Relaxed structures from a DFT study of WF6 adsorbed on TiN(111), with a full layer of O in the places of the next N

They can include metastable forms and reference structures, such as a clean host or a free molecule. Learned potentials proposed many of the starting structures, and made any amorphous part.

A slab (F6N36O24Ti48W), relaxed in r2SCAN+rVV10 with the first 48 atoms held:
115
Lattice="10.3475 0 0 -5.1737 8.9612 0 0 0 30" pbc="T T F"
O 1.725 0 5
O 6.898 0 5
O -0.862 1.494 5
O 4.311 1.494 5
O 1.725 2.987 5
O 6.898 2.987 5
O -0.862 4.481 5
O 4.311 4.481 5
O -3.449 5.974 5
O 1.725 5.974 5
O -0.862 7.468 5
O 4.311 7.468 5
Ti 3.449 0 5.95
Ti 8.623 0 5.95
Ti 0.862 1.494 5.95
Ti 6.036 1.494 5.95
Ti -1.725 2.987 5.95
Ti 3.449 2.987 5.95
Ti 0.862 4.481 5.95
Ti 6.036 4.481 5.95
Ti -1.725 5.974 5.95
Ti 3.449 5.974 5.95
Ti -4.311 7.468 5.95
Ti 0.862 7.468 5.95
N 0 0 7.17
N 5.174 0 7.17
N 2.587 1.494 7.17
N 7.761 1.494 7.17
N 0 2.987 7.17
N 5.174 2.987 7.17
N -2.587 4.481 7.17
N 2.587 4.481 7.17
N 0 5.974 7.17
N 5.174 5.974 7.17
N -2.587 7.468 7.17
N 2.587 7.468 7.17
Ti 1.725 0 8.389
Ti 6.898 0 8.389
Ti -0.862 1.494 8.389
Ti 4.311 1.494 8.389
Ti 1.725 2.987 8.389
Ti 6.898 2.987 8.389
Ti -0.862 4.481 8.389
Ti 4.311 4.481 8.389
Ti -3.449 5.974 8.389
Ti 1.725 5.974 8.389
Ti -0.862 7.468 8.389
Ti 4.311 7.468 8.389
N 8.629 0.002 9.613
N 0.861 1.488 9.615
N 6.038 1.496 9.618
N -1.717 2.977 9.595
N 3.457 3 9.595
N 0.863 4.483 9.618
N 6.035 4.487 9.614
N -1.726 5.981 9.613
N 3.456 5.976 9.614
N -4.311 7.469 9.603
N 0.849 7.469 9.595
N -1.729 8.957 9.615
Ti 2.609 1.533 10.778
Ti 7.787 1.498 10.833
Ti -0.011 2.968 10.825
Ti 5.162 3.012 10.826
Ti -2.564 4.447 10.779
Ti 2.615 4.483 10.826
Ti -0.009 5.999 10.833
Ti 2.547 7.47 10.778
Ti -0.011 8.942 10.824
Ti 5.203 6.023 10.878
Ti -2.637 7.472 10.874
Ti -5.144 8.919 10.874
N 1.752 0.047 12.016
N -3.419 5.931 12.012
N 4.259 7.472 12.012
N -0.863 1.5 12.059
N 4.311 1.507 12.055
N 1.737 2.993 12.055
N 6.91 2.984 12.059
N -0.861 4.472 12.061
N 4.311 4.48 12.059
N 1.717 5.983 12.058
N -0.856 7.471 12.059
N 1.717 8.958 12.06
Ti 3.411 0.006 13.205
Ti 0.886 1.464 13.206
Ti 6.062 4.521 13.204
Ti -1.764 5.986 13.208
Ti 3.471 6.017 13.204
Ti 3.48 8.933 13.208
Ti 6.051 1.505 13.343
Ti 0.864 4.498 13.341
Ti -1.718 3.012 13.38
Ti 3.449 2.988 13.387
Ti 0.88 7.486 13.38
O 5.183 0.006 14.219
O 2.591 1.5 14.234
O 7.758 1.503 14.219
O 0.001 2.998 14.22
O 5.167 2.977 14.221
O -2.586 4.482 14.235
O 2.582 4.471 14.221
O 0.011 5.977 14.219
O 2.587 7.47 14.233
O 5.182 5.988 14.344
O 0.003 0.005 14.372
O -2.582 7.473 14.372
Ti -4.309 7.47 14.902
F 5.956 7.315 16.821
F 5.767 4.687 17.029
F 3.615 6.153 16.96
W 5.047 5.998 18.123
F 4.458 7.5 19.024
F 6.634 6.067 19.061
F 4.223 4.816 19.249

A slab (F6N36O24Ti48W), relaxed in r2SCAN+rVV10 with the first 48 atoms held:
115
Lattice="10.3475 0 0 -5.1737 8.9612 0 0 0 30" pbc="T T F"
O 1.725 0 5
O 6.898 0 5
O -0.862 1.494 5
O 4.311 1.494 5
O 1.725 2.987 5
O 6.898 2.987 5
O -0.862 4.481 5
O 4.311 4.481 5
O -3.449 5.974 5
O 1.725 5.974 5
O -0.862 7.468 5
O 4.311 7.468 5
Ti 3.449 0 5.95
Ti 8.623 0 5.95
Ti 0.862 1.494 5.95
Ti 6.036 1.494 5.95
Ti -1.725 2.987 5.95
Ti 3.449 2.987 5.95
Ti 0.862 4.481 5.95
Ti 6.036 4.481 5.95
Ti -1.725 5.974 5.95
Ti 3.449 5.974 5.95
Ti -4.311 7.468 5.95
Ti 0.862 7.468 5.95
N 0 0 7.17
N 5.174 0 7.17
N 2.587 1.494 7.17
N 7.761 1.494 7.17
N 0 2.987 7.17
N 5.174 2.987 7.17
N -2.587 4.481 7.17
N 2.587 4.481 7.17
N 0 5.974 7.17
N 5.174 5.974 7.17
N -2.587 7.468 7.17
N 2.587 7.468 7.17
Ti 1.725 0 8.389
Ti 6.898 0 8.389
Ti -0.862 1.494 8.389
Ti 4.311 1.494 8.389
Ti 1.725 2.987 8.389
Ti 6.898 2.987 8.389
Ti -0.862 4.481 8.389
Ti 4.311 4.481 8.389
Ti -3.449 5.974 8.389
Ti 1.725 5.974 8.389
Ti -0.862 7.468 8.389
Ti 4.311 7.468 8.389
N 3.45 0.002 9.609
N 8.624 0.002 9.609
N 0.863 1.495 9.609
N 6.037 1.495 9.609
N -1.724 2.989 9.609
N 3.45 2.989 9.609
N 0.863 4.482 9.609
N 6.037 4.482 9.609
N -1.724 5.976 9.609
N 3.45 5.976 9.61
N -4.311 7.469 9.609
N 0.863 7.469 9.609
Ti 0.002 0.003 10.819
Ti 5.175 0.003 10.819
Ti 2.588 1.496 10.819
Ti 7.762 1.496 10.819
Ti 0.001 2.99 10.819
Ti 5.175 2.99 10.819
Ti -2.585 4.483 10.819
Ti 2.588 4.483 10.819
Ti 0.001 5.977 10.819
Ti 5.175 5.977 10.819
Ti -2.585 7.47 10.819
Ti 2.588 7.47 10.819
N 1.726 0.002 12.058
N 6.9 0.003 12.058
N -0.861 1.496 12.058
N 4.313 1.496 12.059
N 1.726 2.99 12.058
N 6.9 2.989 12.058
N -0.861 4.483 12.059
N 4.312 4.483 12.058
N -3.448 5.977 12.058
N 1.726 5.976 12.058
N -0.861 7.47 12.058
N 4.313 7.47 12.059
Ti 3.457 0.012 13.302
Ti 8.628 0.015 13.303
Ti 0.87 1.507 13.3
Ti 6.043 1.506 13.302
Ti -1.718 3.001 13.303
Ti 3.456 2.998 13.303
Ti 0.868 4.493 13.302
Ti 6.043 4.492 13.3
Ti -1.717 5.986 13.302
Ti 3.454 5.984 13.304
Ti -4.302 7.48 13.305
Ti 0.868 7.48 13.3
O 0.001 0.002 14.224
O 5.175 0.002 14.228
O 2.587 1.495 14.228
O 7.76 1.497 14.226
O 0.001 2.988 14.228
O 5.174 2.989 14.228
O -2.587 4.482 14.228
O 2.587 4.481 14.226
O 0.001 5.976 14.228
O 5.175 5.976 14.224
O -2.585 7.469 14.226
O 2.587 7.469 14.224
F 3.552 6.173 16.709
F 5.809 7.476 16.711
F 3.552 8.78 16.704
W 4.301 7.478 17.768
F 5.05 6.18 18.833
F 2.797 7.48 18.825
F 5.05 8.78 18.828

A slab (F6N36O24Ti48W), relaxed in r2SCAN+rVV10 with the first 48 atoms held:
115
Lattice="10.3475 0 0 -5.1737 8.9612 0 0 0 30" pbc="T T F"
O 1.725 0 5
O 6.898 0 5
O -0.862 1.494 5
O 4.311 1.494 5
O 1.725 2.987 5
O 6.898 2.987 5
O -0.862 4.481 5
O 4.311 4.481 5
O -3.449 5.974 5
O 1.725 5.974 5
O -0.862 7.468 5
O 4.311 7.468 5
Ti 3.449 0 5.95
Ti 8.623 0 5.95
Ti 0.862 1.494 5.95
Ti 6.036 1.494 5.95
Ti -1.725 2.987 5.95
Ti 3.449 2.987 5.95
Ti 0.862 4.481 5.95
Ti 6.036 4.481 5.95
Ti -1.725 5.974 5.95
Ti 3.449 5.974 5.95
Ti -4.311 7.468 5.95
Ti 0.862 7.468 5.95
N 0 0 7.17
N 5.174 0 7.17
N 2.587 1.494 7.17
N 7.761 1.494 7.17
N 0 2.987 7.17
N 5.174 2.987 7.17
N -2.587 4.481 7.17
N 2.587 4.481 7.17
N 0 5.974 7.17
N 5.174 5.974 7.17
N -2.587 7.468 7.17
N 2.587 7.468 7.17
Ti 1.725 0 8.389
Ti 6.898 0 8.389
Ti -0.862 1.494 8.389
Ti 4.311 1.494 8.389
Ti 1.725 2.987 8.389
Ti 6.898 2.987 8.389
Ti -0.862 4.481 8.389
Ti 4.311 4.481 8.389
Ti -3.449 5.974 8.389
Ti 1.725 5.974 8.389
Ti -0.862 7.468 8.389
Ti 4.311 7.468 8.389
N 8.629 0.002 9.613
N 0.861 1.488 9.615
N 6.038 1.496 9.618
N -1.717 2.977 9.595
N 3.457 3.001 9.594
N 0.863 4.483 9.618
N 6.035 4.487 9.614
N -1.726 5.981 9.614
N 3.456 5.976 9.614
N -4.311 7.469 9.603
N 0.849 7.469 9.595
N -1.729 8.957 9.615
Ti 2.61 1.533 10.777
Ti 7.786 1.498 10.832
Ti -0.011 2.969 10.824
Ti 5.162 3.013 10.827
Ti -2.565 4.448 10.779
Ti 2.615 4.483 10.827
Ti -0.01 5.999 10.833
Ti 2.547 7.47 10.778
Ti -0.01 8.942 10.825
Ti 5.202 6.023 10.879
Ti -2.638 7.472 10.874
Ti -5.145 8.919 10.873
N 1.753 0.049 12.013
N -3.42 5.932 12.015
N 4.259 7.471 12.012
N -0.863 1.5 12.057
N 4.311 1.507 12.055
N 1.737 2.994 12.055
N 6.909 2.985 12.059
N -0.862 4.472 12.061
N 4.312 4.48 12.06
N 1.717 5.982 12.059
N -0.857 7.47 12.059
N 1.716 8.957 12.061
Ti 3.411 0.005 13.205
Ti 0.888 1.466 13.203
Ti 6.06 4.523 13.206
Ti -1.764 5.986 13.209
Ti 3.474 6.016 13.205
Ti 3.476 8.932 13.207
Ti 6.05 1.503 13.344
Ti 0.865 4.497 13.342
Ti -1.718 3.011 13.379
Ti 3.45 2.987 13.386
Ti 0.88 7.484 13.38
O 5.182 0.005 14.219
O 2.591 1.499 14.231
O 7.758 1.504 14.218
O 0 2.996 14.219
O 5.168 2.976 14.222
O -2.586 4.481 14.237
O 2.581 4.47 14.222
O 0.011 5.975 14.22
O 2.587 7.467 14.234
O -5.166 8.955 14.345
O 5.177 5.977 14.371
O -2.584 7.47 14.372
Ti -4.311 7.473 14.903
F -4.397 7.624 16.819
F 8.829 0.051 16.986
F 0.806 1.228 17.006
W 10.301 0.043 18.126
F 4.473 7.497 18.94
F -3.673 8.872 19.143
F 9.559 1.279 19.249

A slab (F6N36O24Ti48W), relaxed in rev-vdW-DF2 with the first 48 atoms held:
115
Lattice="10.362 0 0 -5.181 8.9737 0 0 0 30.042" pbc="T T F"
O 1.727 0 5.007
O 6.908 0 5.007
O -0.863 1.496 5.007
O 4.317 1.496 5.007
O 1.727 2.991 5.007
O 6.908 2.991 5.007
O -0.863 4.487 5.007
O 4.317 4.487 5.007
O -3.454 5.982 5.007
O 1.727 5.982 5.007
O -0.863 7.479 5.007
O 4.317 7.479 5.007
Ti 3.454 0 5.958
Ti 8.635 0 5.958
Ti 0.863 1.496 5.958
Ti 6.045 1.496 5.958
Ti -1.727 2.991 5.958
Ti 3.454 2.991 5.958
Ti 0.863 4.487 5.958
Ti 6.045 4.487 5.958
Ti -1.727 5.982 5.958
Ti 3.454 5.982 5.958
Ti -4.317 7.479 5.958
Ti 0.863 7.479 5.958
N 0 0 7.18
N 5.181 0 7.18
N 2.591 1.496 7.18
N 7.772 1.496 7.18
N 0 2.991 7.18
N 5.181 2.991 7.18
N -2.591 4.487 7.18
N 2.591 4.487 7.18
N 0 5.982 7.18
N 5.181 5.982 7.18
N -2.591 7.479 7.18
N 2.591 7.479 7.18
Ti 1.727 0 8.401
Ti 6.908 0 8.401
Ti -0.863 1.496 8.401
Ti 4.317 1.496 8.401
Ti 1.727 2.991 8.401
Ti 6.908 2.991 8.401
Ti -0.863 4.487 8.401
Ti 4.317 4.487 8.401
Ti -3.454 5.982 8.401
Ti 1.727 5.982 8.401
Ti -0.863 7.479 8.401
Ti 4.317 7.479 8.401
N 3.455 0.002 9.621
N 8.636 0.002 9.621
N 0.865 1.498 9.621
N 6.045 1.497 9.621
N -1.726 2.993 9.62
N 3.455 2.993 9.621
N 0.864 4.488 9.621
N 6.045 4.488 9.621
N -1.726 5.984 9.621
N 3.455 5.984 9.621
N -4.317 7.48 9.62
N 0.864 7.48 9.621
Ti 0.002 0.003 10.832
Ti 5.183 0.003 10.834
Ti 2.592 1.498 10.834
Ti 7.773 1.499 10.834
Ti 0.001 2.994 10.834
Ti 5.183 2.994 10.832
Ti -2.588 4.489 10.833
Ti 2.592 4.489 10.833
Ti 0.002 5.986 10.834
Ti 5.183 5.986 10.831
Ti -2.589 7.481 10.832
Ti 2.591 7.481 10.833
N 1.728 0.002 12.071
N 6.909 0.002 12.071
N -0.862 1.499 12.071
N 4.319 1.498 12.071
N 1.728 2.994 12.071
N 6.91 2.994 12.071
N -0.863 4.489 12.071
N 4.319 4.49 12.07
N -3.453 5.985 12.07
N 1.729 5.985 12.071
N -0.862 7.481 12.071
N 4.319 7.48 12.07
Ti 3.461 0.011 13.317
Ti 8.641 0.013 13.314
Ti 0.869 1.507 13.317
Ti 6.051 1.507 13.316
Ti -1.72 3.003 13.318
Ti 3.459 3.001 13.317
Ti 0.87 4.498 13.314
Ti 6.052 4.495 13.315
Ti -1.719 5.993 13.316
Ti 3.457 5.994 13.317
Ti -4.31 7.492 13.318
Ti 0.87 7.49 13.318
O 5.18 2.993 14.25
O 5.182 5.984 14.245
O -2.589 7.478 14.25
O -0.001 0.001 14.25
O 5.182 0.002 14.252
O 2.591 1.497 14.252
O 7.772 1.498 14.252
O 0.001 2.993 14.253
O -2.589 4.49 14.25
O 2.592 4.487 14.25
O 0.001 5.984 14.252
O 2.593 7.481 14.25
F 5.921 4.654 16.85
F 3.664 5.998 16.851
F 5.956 7.282 16.851
W 5.181 5.978 17.918
F 4.409 4.678 18.988
F 6.694 5.958 18.986
F 4.443 7.297 18.988

A slab (F6N36O24Ti48W), relaxed in vdW-DF2 with the first 48 atoms held:
115
Lattice="10.6041 0 0 -5.3021 9.1834 0 0 0 30.744" pbc="T T F"
O 1.768 0 5.124
O 7.069 0 5.124
O -0.883 1.531 5.124
O 4.418 1.531 5.124
O 1.768 3.061 5.124
O 7.069 3.061 5.124
O -0.883 4.592 5.124
O 4.418 4.592 5.124
O -3.535 6.122 5.124
O 1.768 6.122 5.124
O -0.883 7.653 5.124
O 4.418 7.653 5.124
Ti 3.534 0 6.098
Ti 8.837 0 6.098
Ti 0.883 1.531 6.098
Ti 6.186 1.531 6.098
Ti -1.768 3.061 6.098
Ti 3.534 3.061 6.098
Ti 0.883 4.592 6.098
Ti 6.186 4.592 6.098
Ti -1.768 6.122 6.098
Ti 3.534 6.122 6.098
Ti -4.418 7.653 6.098
Ti 0.883 7.653 6.098
N 0 0 7.348
N 5.302 0 7.348
N 2.651 1.531 7.348
N 7.953 1.531 7.348
N 0 3.061 7.348
N 5.302 3.061 7.348
N -2.651 4.592 7.348
N 2.651 4.592 7.348
N 0 6.122 7.348
N 5.302 6.122 7.348
N -2.651 7.653 7.348
N 2.651 7.653 7.348
Ti 1.768 0 8.597
Ti 7.069 0 8.597
Ti -0.883 1.531 8.597
Ti 4.418 1.531 8.597
Ti 1.768 3.061 8.597
Ti 7.069 3.061 8.597
Ti -0.883 4.592 8.597
Ti 4.418 4.592 8.597
Ti -3.535 6.122 8.597
Ti 1.768 6.122 8.597
Ti -0.883 7.653 8.597
Ti 4.418 7.653 8.597
N 3.535 0.002 9.846
N 8.837 0.001 9.847
N 0.884 1.532 9.846
N 6.186 1.532 9.846
N -1.767 3.062 9.846
N 3.535 3.062 9.846
N 0.884 4.593 9.846
N 6.186 4.593 9.847
N -1.767 6.124 9.846
N 3.535 6.124 9.847
N -4.418 7.654 9.846
N 0.884 7.654 9.846
Ti 0.002 0.002 11.084
Ti 5.303 0.002 11.085
Ti 2.652 1.533 11.085
Ti 7.954 1.533 11.085
Ti 0.001 3.063 11.085
Ti 5.303 3.063 11.083
Ti -2.649 4.593 11.084
Ti 2.652 4.594 11.084
Ti 0.001 6.125 11.085
Ti 5.303 6.125 11.083
Ti -2.65 7.655 11.084
Ti 2.651 7.654 11.084
N 7.07 0.002 12.35
N 4.42 1.533 12.35
N 1.769 3.063 12.35
N 4.419 4.594 12.349
N -3.534 6.125 12.349
N -0.882 7.655 12.35
N 4.42 7.655 12.349
N 1.768 0.002 12.35
N -0.882 1.533 12.35
N 7.07 3.064 12.35
N -0.882 4.594 12.35
N 1.769 6.125 12.351
Ti 3.543 0.013 13.638
Ti 8.844 0.016 13.635
Ti 0.89 1.544 13.638
Ti 6.193 1.545 13.637
Ti -1.759 3.075 13.64
Ti 3.541 3.073 13.638
Ti 0.892 4.605 13.635
Ti 6.195 4.602 13.639
Ti -1.757 6.136 13.637
Ti 3.539 6.136 13.642
Ti -4.409 7.67 13.642
Ti 0.892 7.667 13.639
O 5.303 6.125 14.548
O 0 0.002 14.558
O 5.303 0.003 14.56
O 2.652 1.533 14.559
O 7.954 1.534 14.559
O 0.001 3.063 14.56
O 5.301 3.063 14.557
O -2.648 4.596 14.558
O 2.654 4.592 14.558
O 0.002 6.125 14.559
O -2.649 7.653 14.557
O 2.653 7.657 14.557
F 6.052 4.775 17.17
F 3.761 6.141 17.171
F 6.09 7.442 17.171
W 5.301 6.119 18.263
F 4.513 4.796 19.343
F 6.841 6.097 19.343
F 4.55 7.463 19.345
